Relaxed structures: P63mc InN(11-20) on Fm-3m NiO(100)

1 cell of InN(11-20) on 2 of NiO(100), with [0001] along [01-1]; the film is strained by +2.4% and −4.2% in the plane and +1.3% along its normal. The learned potential PET-MAD placed the film on the substrate, for up to three pairs of terminations. DFT then relaxed up to 6 Å on each side of the interface, with the rest of the substrate held and the rest of the film rigid, and the same atoms of each slab alone.

The interface (26 In, 26 N, 36 Ni and 36 O atoms), relaxed in r2SCAN+rVV10:
124
Lattice="0 5.8625 0 -5.8727 0 0 0 0 56" pbc="T T F"
O -4.407 1.442 7.589
O -1.47 1.442 7.589
Ni -2.939 2.907 7.604
Ni -0.003 2.907 7.604
O -4.407 4.373 7.589
O -1.471 4.373 7.589
Ni -2.939 5.839 7.601
Ni -0.003 5.839 7.601
Ni -4.407 1.441 9.7
Ni -1.471 1.441 9.7
O -2.939 2.906 9.721
O -0.003 2.906 9.721
Ni -4.407 4.372 9.7
Ni -1.471 4.372 9.7
O -2.938 5.838 9.718
O -0.002 5.838 9.718
O -4.405 1.441 11.821
O -1.469 1.441 11.821
Ni -2.937 2.906 11.803
Ni -0.001 2.906 11.803
O -4.406 4.372 11.821
O -1.469 4.372 11.821
Ni -2.938 5.838 11.802
Ni -0.001 5.838 11.802
Ni -4.404 1.44 13.913
Ni -1.468 1.44 13.913
O -2.936 2.906 13.913
O 0 2.906 13.913
Ni -4.404 4.371 13.913
Ni -1.468 4.371 13.913
O -2.936 5.837 13.913
O 0 5.837 13.913
O -4.404 1.445 15.987
O -1.468 1.445 15.987
Ni -2.936 2.911 15.987
Ni 0 2.911 15.987
O -4.404 4.376 15.987
O -1.468 4.376 15.987
Ni -2.936 5.842 15.987
Ni 0 5.842 15.987
Ni -4.404 1.45 18.062
Ni -1.468 1.45 18.062
O -2.936 2.916 18.062
O 0 2.916 18.062
Ni -4.404 4.382 18.062
Ni -1.468 4.382 18.062
O -2.936 5.847 18.062
O 0 5.847 18.062
Ni -5.871 2.92 20.144
Ni -2.934 5.851 20.144
O -4.402 1.452 20.152
O -1.466 1.452 20.151
Ni -2.934 2.917 20.165
O -4.403 4.383 20.152
O -1.467 4.383 20.151
Ni -5.872 5.848 20.165
Ni -4.412 1.462 22.248
O -5.864 2.92 22.223
O -2.925 2.919 22.246
Ni -4.391 4.393 22.248
O -2.94 5.851 22.223
O -0.005 5.85 22.246
Ni -1.458 1.46 22.253
Ni -1.472 4.392 22.253
Ni -2.884 0.074 24.23
Ni -0.046 3.005 24.229
O -4.444 1.482 24.288
O -1.445 1.468 24.309
O -4.359 4.413 24.287
O -1.485 4.4 24.309
Ni -2.936 2.889 24.502
Ni -5.867 5.821 24.501
N -3.29 2.832 26.559
N -5.516 5.764 26.559
In -5.2 1.95 26.697
In -3.606 4.881 26.697
In -2.398 2.051 28.332
In -0.536 4.983 28.332
N -0.404 2.82 28.353
N -2.53 5.751 28.353
N -3.365 2.803 30.137
N -5.442 5.734 30.137
In -5.376 2.044 30.164
In -3.431 4.975 30.165
In -2.465 2.05 31.937
N -0.454 2.805 31.937
In -0.471 4.981 31.938
N -2.478 5.735 31.938
In -5.401 2.05 33.731
N -3.39 2.805 33.731
In -3.407 4.981 33.731
N -5.415 5.735 33.731
In -2.465 2.05 35.525
N -0.454 2.805 35.525
In -0.471 4.981 35.526
N -2.478 5.735 35.526
In -5.401 2.05 37.319
N -3.39 2.805 37.319
In -3.407 4.981 37.319
N -5.415 5.735 37.319
In -2.465 2.05 39.113
N -0.454 2.805 39.113
In -0.471 4.981 39.113
N -2.478 5.735 39.113
In -5.401 2.05 40.907
N -3.39 2.805 40.907
In -3.407 4.981 40.907
N -5.415 5.735 40.907
In -2.465 2.05 42.701
N -0.454 2.805 42.701
In -0.471 4.981 42.701
N -2.478 5.735 42.701
In -5.389 2.039 44.468
N -3.378 2.796 44.502
In -3.42 4.97 44.467
N -5.429 5.727 44.502
In -2.432 2.045 46.318
N -0.44 2.804 46.283
In -0.505 4.976 46.317
N -2.498 5.735 46.283
In -5.196 1.886 47.862
In -3.614 4.819 47.862
N -3.344 2.795 48.106
N -5.468 5.724 48.108

The strained slab of P63mc InN(11-20) alone (26 In and 26 N atoms), relaxed in r2SCAN+rVV10:
52
Lattice="0 5.8625 0 -5.8727 0 0 0 0 35.84" pbc="T T F"
N -3.342 2.826 7.132
N -5.458 5.757 7.132
In -5.206 1.929 7.355
In -3.594 4.861 7.356
In -2.432 2.084 8.923
In -0.495 5.015 8.924
N -0.439 2.845 8.955
N -2.489 5.776 8.955
N -3.374 2.838 10.743
N -5.425 5.769 10.743
In -5.386 2.081 10.763
In -3.414 5.012 10.764
In -2.461 2.091 12.538
N -0.45 2.846 12.538
In -0.466 5.022 12.539
N -2.474 5.776 12.539
In -5.397 2.091 14.332
N -3.386 2.846 14.332
In -3.403 5.022 14.332
N -5.411 5.776 14.332
In -2.461 2.091 16.126
N -0.45 2.846 16.126
In -0.466 5.022 16.126
N -2.474 5.776 16.126
In -5.397 2.091 17.92
N -3.386 2.846 17.92
In -3.403 5.022 17.92
N -5.411 5.776 17.92
In -2.461 2.091 19.714
N -0.45 2.846 19.714
In -0.466 5.022 19.714
N -2.474 5.776 19.714
In -5.397 2.091 21.508
N -3.386 2.846 21.508
In -3.403 5.022 21.508
N -5.411 5.776 21.508
In -2.461 2.091 23.302
N -0.45 2.846 23.302
In -0.466 5.022 23.302
N -2.474 5.776 23.302
In -5.385 2.08 25.069
N -3.374 2.837 25.103
In -3.415 5.011 25.068
N -5.425 5.768 25.103
In -2.427 2.086 26.919
N -0.436 2.845 26.884
In -0.501 5.017 26.918
N -2.493 5.776 26.884
In -5.192 1.927 28.463
In -3.61 4.859 28.463
N -3.34 2.835 28.707
N -5.464 5.765 28.709
